Relaxed structures: Pnma BeAl2O4(101) on P63mc AlN(11-20)

1 cell of BeAl2O4(101) on 2 of AlN(11-20), with [010] along [1-100]; the film is strained by −1.6% and −4.1% in the plane and +1.6% along its normal. The learned potential PET-MAD placed the film on the substrate, for up to three pairs of terminations. DFT then relaxed up to 6 Å on each side of the interface, with the rest of the substrate held and the rest of the film rigid, and the same atoms of each slab alone.

The interface (88 Al, 20 Be, 48 N and 80 O atoms), relaxed in r2SCAN+rVV10:
236
Lattice="0 5.3721 0 -9.9436 0 0 0 0 51.84" pbc="T T F"
N -6.837 0.896 6.572
N -1.865 0.896 6.572
N -9.321 4.478 6.573
N -4.349 4.478 6.573
Al -5.074 0.734 6.743
Al -0.103 0.734 6.743
Al -7.559 4.64 6.74
Al -2.587 4.64 6.74
N -9.352 1.79 8.092
Al -7.456 1.804 8.055
N -4.381 1.79 8.092
Al -2.484 1.804 8.055
N -6.867 3.582 8.091
Al -4.971 3.568 8.054
N -1.895 3.582 8.091
Al 0.001 3.568 8.054
N -6.881 0.905 9.648
N -1.909 0.905 9.648
N -9.366 4.468 9.647
N -4.394 4.468 9.647
Al -4.981 0.891 9.667
Al -0.009 0.891 9.667
Al -7.466 4.482 9.666
Al -2.494 4.482 9.666
N -9.361 1.79 11.2
Al -7.466 1.794 11.202
N -4.389 1.79 11.2
Al -2.494 1.794 11.202
N -6.876 3.582 11.2
Al -4.98 3.579 11.202
N -1.904 3.582 11.2
Al -0.009 3.579 11.202
N -6.878 0.895 12.749
Al -4.98 0.895 12.749
N -1.906 0.895 12.749
Al -0.008 0.895 12.749
N -9.364 4.477 12.749
Al -7.466 4.477 12.749
N -4.392 4.477 12.749
Al -2.494 4.477 12.749
N -9.364 1.791 14.299
Al -7.466 1.791 14.299
N -4.392 1.791 14.299
Al -2.494 1.791 14.299
N -6.878 3.581 14.299
Al -4.98 3.581 14.299
N -1.906 3.581 14.299
Al -0.008 3.581 14.299
N -6.878 0.895 15.85
Al -4.98 0.895 15.85
N -1.906 0.895 15.85
Al -0.008 0.895 15.85
N -9.364 4.477 15.85
Al -7.466 4.477 15.85
N -4.392 4.477 15.85
Al -2.494 4.477 15.85
N -9.364 1.791 17.401
Al -7.466 1.791 17.401
N -4.392 1.791 17.401
Al -2.494 1.791 17.401
N -6.878 3.581 17.401
Al -4.98 3.581 17.401
N -1.906 3.581 17.401
Al -0.008 3.581 17.401
N -6.87 0.888 18.921
Al -4.974 0.887 18.933
N -1.898 0.885 18.94
Al -0.007 0.889 18.937
N -9.37 4.47 18.979
Al -7.468 4.476 18.961
N -4.391 4.468 18.971
Al -2.494 4.467 18.975
Al -7.47 1.813 20.418
N -4.373 1.794 20.443
N -9.36 1.794 20.458
Al -2.49 1.797 20.453
N -6.891 3.603 20.532
Al -9.938 3.59 20.574
Al -4.971 3.584 20.557
N -1.904 3.589 20.567
N -6.843 0.915 21.947
Al -9.901 0.899 22.021
Al -4.973 0.888 21.998
N -1.849 0.905 22.042
Al -7.482 4.548 22.12
N -4.361 4.506 22.115
Al -2.488 4.512 22.139
N -9.398 4.476 22.181
Al -2.682 1.976 23.242
Al -7.404 2.106 23.198
N -9.164 1.889 23.377
N -4.413 1.881 23.38
N -6.802 3.718 23.628
Al -4.993 3.571 23.709
N -1.986 3.576 23.763
Al -0.086 3.572 23.89
Be -9.306 1.128 24.777
O -0.095 5.099 25.173
Be -2.635 3.679 25.347
O -0.239 2.264 25.501
O -4.342 3.696 25.52
O -4.756 0.932 25.781
O -8.12 0.972 26.061
Al -1.389 0.973 26.119
Al -6.423 0.905 26.272
O -2.472 2.361 26.488
O -8.002 3.62 26.545
O -2.399 4.913 26.465
Al -4.247 2.312 26.841
Al -9.127 4.923 26.884
Al -4.199 4.989 26.883
Al -9.131 2.325 27.001
O -0.282 0.898 27.542
O -6.016 2.211 27.466
O -6.003 5.034 27.485
O -0.269 3.643 27.775
Al -6.992 3.63 28.119
O -3.866 3.637 28.148
Al -2.02 3.613 28.111
O -4.045 0.948 28.278
Be -5.622 0.945 28.468
O -8.312 2.351 28.72
O -8.3 4.915 28.703
Be -0.951 0.918 28.951
Be -9.224 3.652 29.115
O -1.885 2.2 29.335
O -1.895 5.035 29.344
Be -4.447 3.626 29.644
O -6.302 0.94 29.844
O -6.089 3.623 29.75
Al -8.18 0.937 29.919
Al -3.243 0.939 29.94
O -9.937 0.938 30.278
O -9.821 3.625 30.553
O -4.178 2.367 30.683
O -4.174 4.88 30.683
Al -5.985 2.281 31.057
Al -1.013 2.282 31.056
Al -5.984 4.966 31.057
Al -1.013 4.968 31.058
O -7.792 2.193 31.43
O -7.795 5.054 31.43
O -2.147 0.939 31.561
O -2.031 3.624 31.835
Al -8.726 3.623 32.154
Al -3.79 3.625 32.198
O -5.657 3.626 32.29
Be -7.526 0.932 32.435
O -5.883 0.94 32.371
O -0.141 2.354 32.752
O -0.137 4.893 32.752
Be -2.785 0.939 32.978
Be -1.042 3.622 33.194
O -3.688 2.208 33.419
O -3.692 5.041 33.419
Be -6.245 3.628 33.736
O -7.888 3.62 33.8
O -8.115 0.935 33.881
Al -5.046 0.938 34.018
Al -0.039 0.937 33.974
O -1.797 0.938 34.335
O -1.681 3.625 34.61
O -5.981 2.367 34.74
O -5.978 4.88 34.74
Al -7.789 2.281 35.114
Al -2.817 2.282 35.114
Al -7.788 4.966 35.114
Al -2.817 4.968 35.115
O -9.595 2.193 35.487
O -9.599 5.054 35.487
O -3.951 0.939 35.618
O -3.836 3.624 35.892
Al -0.587 3.623 36.211
O -7.461 3.626 36.347
Al -5.594 3.625 36.255
O -7.687 0.94 36.428
Be -9.33 0.932 36.492
O -1.945 2.354 36.809
O -1.941 4.893 36.809
Be -4.589 0.939 37.035
Be -2.846 3.622 37.251
O -5.492 2.208 37.476
O -5.496 5.041 37.476
Be -8.049 3.628 37.793
O -9.919 0.935 37.938
O -9.692 3.62 37.857
Al -1.843 0.937 38.031
Al -6.85 0.938 38.075
O -3.601 0.938 38.392
O -3.485 3.625 38.667
O -7.785 2.367 38.797
O -7.782 4.88 38.797
Al -9.593 2.281 39.171
Al -4.621 2.282 39.171
Al -9.592 4.966 39.171
Al -4.621 4.968 39.172
O -1.456 2.193 39.544
O -1.459 5.054 39.544
O -5.755 0.939 39.675
O -5.639 3.624 39.95
Al -7.392 3.623 40.325
Al -2.394 3.623 40.28
O -9.267 3.623 40.379
O -9.48 0.937 40.477
Be -1.178 0.937 40.563
O -3.752 2.362 40.874
O -3.753 4.885 40.875
Be -6.356 0.938 41.124
Be -4.697 3.623 41.288
O -7.265 2.217 41.538
O -7.263 5.03 41.537
Be -9.933 3.624 41.752
O -1.573 3.624 41.94
Al -3.618 0.937 42.045
O -1.779 0.938 42.017
Al -8.566 0.937 42.115
O -5.353 0.938 42.474
O -5.368 3.624 42.702
O -9.555 2.361 42.751
O -9.555 4.887 42.75
Al -6.411 2.218 43.341
Al -1.398 2.281 43.323
Al -6.41 5.032 43.341
Al -1.397 4.969 43.322
O -7.579 0.938 43.716
O -3.222 2.239 43.683
O -3.222 5.012 43.682
Al -9.175 3.624 43.97
Al -4.271 3.625 44.17
O -7.486 3.624 44.269
Be -2.881 0.939 44.508
O -1.344 0.938 44.547
O -0.896 3.625 44.493
O -5.438 2.406 44.952
O -5.436 4.843 44.952
Be -6.26 3.625 45.295

The strained slab of Pnma BeAl2O4(101) alone (40 Al, 20 Be and 80 O atoms), relaxed in r2SCAN+rVV10:
140
Lattice="0 5.3721 0 -9.9436 0 0 0 0 33.6" pbc="T T F"
Be -9.307 0.941 6.606
O -0.187 2.157 6.955
O -0.187 5.096 6.955
O -4.728 0.941 7.41
O -4.275 3.627 7.362
Be -2.741 3.627 7.394
O -8.081 0.94 7.64
Al -1.355 0.941 7.735
Al -6.393 0.94 7.928
O -2.401 2.329 8.226
O -7.992 3.626 8.19
O -2.401 4.924 8.226
Al -9.161 2.347 8.563
Al -4.227 2.283 8.582
Al -9.161 4.906 8.563
Al -4.227 4.97 8.582
O -0.26 0.94 9.208
O -6.013 2.204 9.15
O -6.013 5.049 9.15
O -0.272 3.626 9.432
Al -7 3.627 9.791
O -3.846 3.626 9.891
Al -2.007 3.626 9.863
O -4.055 0.94 9.966
Be -5.64 0.94 10.153
O -8.306 2.347 10.37
O -8.306 4.907 10.37
Be -0.927 0.94 10.623
Be -9.214 3.627 10.788
O -1.874 2.202 11.035
O -1.874 5.051 11.035
Be -4.445 3.626 11.346
O -6.088 3.626 11.431
O -6.302 0.939 11.53
Al -8.179 0.94 11.589
Al -3.236 0.94 11.633
O -9.93 0.94 11.964
O -9.814 3.627 12.239
O -4.171 2.369 12.369
O -4.167 4.882 12.369
Al -5.979 2.283 12.743
Al -1.006 2.284 12.742
Al -5.977 4.968 12.743
Al -1.006 4.97 12.743
O -7.785 2.195 13.116
O -7.788 5.056 13.116
O -2.14 0.941 13.247
O -2.025 3.626 13.521
Al -8.72 3.625 13.839
Al -3.783 3.627 13.884
O -5.651 3.627 13.975
Be -7.519 0.934 14.121
O -5.876 0.942 14.056
O -0.135 2.356 14.438
O -0.13 4.895 14.438
Be -2.778 0.941 14.663
Be -1.036 3.624 14.88
O -3.681 2.209 15.104
O -3.685 5.043 15.105
Be -6.239 3.63 15.421
O -7.881 3.622 15.486
O -8.108 0.937 15.566
Al -5.039 0.94 15.704
Al -0.032 0.939 15.66
O -1.79 0.94 16.021
O -1.675 3.627 16.296
O -5.975 2.369 16.426
O -5.971 4.882 16.426
Al -7.782 2.283 16.8
Al -2.81 2.284 16.799
Al -7.781 4.968 16.8
Al -2.81 4.97 16.801
O -9.589 2.195 17.173
O -9.592 5.056 17.173
O -3.944 0.941 17.304
O -3.829 3.626 17.578
Al -5.587 3.627 17.941
Al -0.58 3.625 17.896
O -7.455 3.627 18.032
O -7.68 0.942 18.114
Be -9.323 0.934 18.178
O -1.938 2.356 18.495
O -1.934 4.895 18.495
Be -4.582 0.941 18.72
Be -2.84 3.624 18.937
O -5.485 2.209 19.161
O -5.489 5.043 19.162
O -9.685 3.622 19.543
Be -8.043 3.63 19.479
O -9.912 0.937 19.624
Al -1.836 0.939 19.717
Al -6.843 0.94 19.761
O -3.594 0.94 20.078
O -3.478 3.627 20.353
O -7.779 2.369 20.483
O -7.775 4.882 20.483
Al -9.586 2.283 20.857
Al -4.614 2.284 20.857
Al -9.585 4.968 20.857
Al -4.614 4.97 20.858
O -1.449 2.195 21.23
O -1.452 5.056 21.23
O -5.748 0.941 21.361
O -5.633 3.626 21.635
Al -7.385 3.624 22.011
Al -2.387 3.625 21.966
O -9.261 3.625 22.064
O -9.473 0.939 22.163
Be -1.171 0.939 22.249
O -3.746 2.364 22.56
O -3.746 4.887 22.561
Be -6.349 0.94 22.809
Be -4.691 3.625 22.974
O -7.258 2.219 23.223
O -7.257 5.032 23.223
Be -9.926 3.626 23.438
O -1.567 3.626 23.625
Al -3.611 0.938 23.731
O -1.772 0.94 23.703
Al -8.559 0.939 23.8
O -5.347 0.94 24.16
O -9.548 2.363 24.436
O -5.361 3.626 24.387
O -9.549 4.889 24.436
Al -6.404 2.22 25.027
Al -1.391 2.283 25.008
Al -6.403 5.033 25.027
Al -1.39 4.971 25.008
O -7.572 0.94 25.402
O -3.215 2.24 25.369
O -3.215 5.014 25.368
Al -9.168 3.626 25.656
Al -4.264 3.627 25.856
O -7.479 3.626 25.955
Be -2.875 0.941 26.193
O -1.337 0.94 26.233
O -0.889 3.627 26.179
O -5.431 2.408 26.638
O -5.429 4.844 26.638
Be -6.253 3.627 26.98
